Relaxed point defects in SiMgCu2Te4 (Pmn21)

Each is one defect in a periodic cell, named by the atoms that it adds and removes. Nearby atoms may have rearranged, and its site needn't be the most stable one. Unless it was free, the lattice is the bulk crystal's, which may come from another functional.

One interstitial H atom (Cu12HMg6Si6Te24, charge -1), loosely relaxed in r2SCAN+rVV10:
49
Lattice="0 7.2979 -7.0089 8.5734 0 -7.0089 -8.5734 -7.2979 -7.0089" pbc="T T T"
Mg -0.004 -1.066 -17.486
Cu 2.15 2.393 -17.411
Te -4.308 -1.469 -15.004
Te 2.003 2.536 -14.873
Te -1.77 -4.931 -14.822
Te -0.071 -1.167 -14.698
Cu -2.177 -2.537 -14.019
Cu 2.104 -2.278 -13.953
Mg -4.473 1.121 -13.996
Mg 4.294 1.191 -13.984
Si -0.041 1.277 -14.015
Cu 6.41 4.91 -13.937
Si 0.671 -6.304 -13.776
H -6.647 0.372 -13.221
Te -6.331 -2.419 -11.504
Te -0.008 1.48 -11.481
Te -0.038 -5.76 -11.374
Te -2.324 -2.461 -11.439
Te 2.27 -2.492 -11.408
Te 2.258 4.817 -11.411
Te 6.299 4.818 -11.385
Te -4.289 -6.094 -11.279
Te 4.335 1.218 -11.195
Te -4.27 1.256 -11.207
Cu -6.4 -4.826 -10.59
Si -4.317 -1.192 -10.533
Si 4.277 -1.229 -10.498
Mg -0.025 -1.122 -10.534
Cu 2.168 2.395 -10.491
Cu -2.14 2.451 -10.455
Si 4.277 6.077 -10.513
Cu -2.224 -4.848 -10.438
Cu 6.443 2.43 -10.328
Te -6.48 -4.61 -8.049
Te 4.26 -1.471 -7.973
Te -4.308 -1.375 -7.991
Te -2.087 -4.822 -7.88
Te 2.079 2.402 -7.936
Te -1.98 2.519 -7.902
Te -0.028 6.038 -7.773
Te -0.054 -1.199 -7.739
Mg 4.468 1.16 -7.075
Cu 2.09 4.81 -7.074
Cu -2.196 -2.408 -6.985
Si 0.02 1.241 -7.013
Cu 2.079 -2.346 -6.948
Te -0.018 1.508 -4.494
Te -2.283 -2.458 -4.424
Mg -0.005 -1.072 -3.515

One interstitial H atom (Cu12HMg6Si6Te24, atomic moments summing to 0.6 μB), loosely relaxed in r2SCAN+rVV10:
49
Lattice="0 7.2979 -7.0089 8.5734 0 -7.0089 -8.5734 -7.2979 -7.0089" pbc="T T T"
Mg 0.041 -1.123 -17.572
Cu 2.204 2.355 -17.618
Te 2.079 2.353 -15.075
Te -4.307 -1.436 -14.991
Te -0.053 -1.202 -14.787
Si -0.011 -6.063 -14.084
Mg -4.263 1.169 -14.084
Si 0.022 1.235 -14.071
Cu -2.174 -2.436 -14.026
Cu 2.072 -2.403 -14.042
Mg 4.354 1.06 -14.04
Cu 6.321 4.929 -14.012
H 0.644 4.025 -13.18
Te 0.012 -5.841 -11.557
Te -6.282 -2.507 -11.485
Te -2.253 -2.508 -11.478
Te 2.29 -2.523 -11.497
Te 0.055 1.481 -11.543
Te 6.344 4.801 -11.456
Te 2.349 4.807 -11.426
Te -4.243 -6.106 -11.266
Te -4.211 1.178 -11.295
Te 4.326 1.161 -11.253
Si -4.266 -1.262 -10.578
Mg 0.025 -1.112 -10.641
Cu -6.393 -4.91 -10.535
Cu -2.123 -4.898 -10.516
Si 4.291 -1.286 -10.534
Cu -2.102 2.396 -10.515
Cu 2.214 2.389 -10.496
Cu 6.451 2.387 -10.529
Si 4.359 6.062 -10.509
Te -4.322 -1.509 -8.052
Te -6.571 -4.807 -7.988
Te -1.96 -4.778 -7.969
Te 4.097 -1.558 -7.993
Te -2.005 2.526 -7.958
Te 2.056 2.519 -7.954
Te 6.543 2.465 -7.969
Te -0.078 -1.113 -7.862
Te -0.082 6.095 -7.79
Si 0.019 1.291 -7.076
Cu -2.156 -2.374 -7.017
Mg 4.283 1.053 -7.043
Cu 2.067 4.931 -7.024
Cu 1.827 -2.623 -6.935
Te -2.258 -2.504 -4.464
Te 0.024 1.448 -4.542
Mg 0.033 -1.149 -3.579

One interstitial H atom (Cu24HMg12Si12Te48, charge +1), relaxed in r2SCAN+rVV10:
97
Lattice="8.5734 7.2979 -7.0089 -8.5734 7.2979 -7.0089 0 14.5959 7.0089" pbc="T T T"
Te 0.015 16.068 -11.492
Te -2.263 12.075 -11.439
Te 2.286 12.091 -11.445
Mg 0.004 13.464 -10.556
Mg 0.039 20.804 -10.534
Te -4.32 13.117 -7.994
Te 4.171 13.141 -8.023
Te -2.024 17.145 -7.952
Te 1.907 17.161 -7.965
Te -6.55 9.827 -7.931
Te -2.007 9.808 -7.926
Te 2.013 9.824 -7.935
Te 6.568 9.863 -7.919
Te -0.046 13.428 -7.757
Te -0.013 20.753 -7.753
H 3.024 16.214 -7.141
Mg -4.282 8.43 -7.026
Mg 4.294 8.443 -7.048
Si 0.011 8.565 -7.025
Cu -6.494 12.213 -6.965
Cu -2.163 12.195 -6.969
Cu 6.378 12.274 -6.985
Mg -4.232 15.689 -7.008
Si -0.09 15.829 -7
Cu -2.13 19.529 -6.96
Cu 2.111 19.545 -6.984
Si 0.025 23.181 -7.019
Cu 2.051 12.202 -6.949
Mg 5.72 14.886 -6.531
Te 0.026 8.771 -4.489
Te 0.001 16.052 -4.479
Te 0.018 23.372 -4.488
Te -2.253 4.783 -4.441
Te 2.281 4.789 -4.437
Te -6.299 12.069 -4.41
Te -2.268 12.069 -4.416
Te 2.278 12.094 -4.409
Te 6.304 12.129 -4.411
Te -2.257 19.379 -4.415
Te 2.276 19.408 -4.438
Te 4.304 8.457 -4.257
Te 4.278 15.749 -4.305
Te -4.246 8.459 -4.232
Te -4.279 15.75 -4.226
Te -4.268 23.059 -4.226
Te 4.31 23.065 -4.223
Mg 0.01 6.176 -3.557
Si -4.264 6.029 -3.536
Si 4.298 6.032 -3.525
Cu -6.363 9.646 -3.488
Cu -2.131 9.674 -3.463
Cu 2.191 9.693 -3.494
Cu 6.421 9.685 -3.499
Si -4.277 13.324 -3.508
Si 4.271 13.361 -3.473
Mg -0.004 13.458 -3.513
Cu -6.389 16.999 -3.46
Cu -2.153 16.98 -3.465
Cu 2.161 17.022 -3.509
Cu 6.4 16.958 -3.499
Si -4.273 20.632 -3.513
Si 4.303 20.635 -3.518
Mg 0.002 20.785 -3.521
Cu -2.143 24.278 -3.468
Cu 2.181 24.294 -3.484
Te -4.281 13.12 -0.973
Te 2.041 17.11 -0.952
Te -4.283 20.436 -0.979
Te 4.301 20.441 -0.985
Te -1.947 9.815 -0.913
Te 2.155 9.857 -0.942
Te 4.295 13.166 -0.948
Te -6.532 17.124 -0.91
Te -1.989 17.113 -0.917
Te 6.592 17.122 -0.944
Te -0.016 6.197 -0.74
Te 0.004 13.43 -0.729
Te 0.017 20.736 -0.737
Si 0.137 8.656 -0.06
Si 0.01 1.295 -0.014
Cu -2.127 12.214 0.05
Cu 2.137 12.24 0.047
Mg -4.26 15.721 -0.008
Mg 4.324 15.764 -0.005
Si 0.028 15.862 -0.018
Cu -6.459 19.537 0.017
Cu -2.113 19.521 0.012
Cu 2.144 19.508 0.016
Cu 6.458 19.516 0.021
Te 0.026 8.791 2.486
Te 0.026 16.075 2.517
Te -2.26 12.078 2.595
Te 2.279 12.092 2.593
Mg 0.009 13.485 3.479
Cu -2.135 16.992 3.542
Cu 2.184 16.996 3.531
Te -0.007 13.468 6.269
